Relaxed surfaces of PbO (P4/nmm)

Miller indices refer to the conventional cell with roughly a = 4.0 Å, c = 5.1 Å. A slab's termination, or an adsorbate's site, needn't be the most stable one. Unless it was free, the lattice is the bulk crystal's, which may come from another functional.

A (001) slab (8 O and 8 Pb atoms), relaxed in r2SCAN with the first 6 atoms held:
16
Lattice="3.9872 0 0 0 3.9872 0 0 0 32.7956" pbc="T T F"
O 0 0 13.731
O 1.994 1.994 13.731
Pb 0 1.994 14.919
Pb 1.994 0 17.876
O 0 0 19.064
O 1.994 1.994 19.064
Pb 1.994 0 7.208
O 0 0 8.399
O 1.994 1.994 8.399
Pb 0 1.994 9.588
Pb 1.994 0 12.543
Pb 0 1.994 20.252
Pb 1.994 0 23.207
O 0 0 24.397
O 1.994 1.994 24.397
Pb 0 1.994 25.587
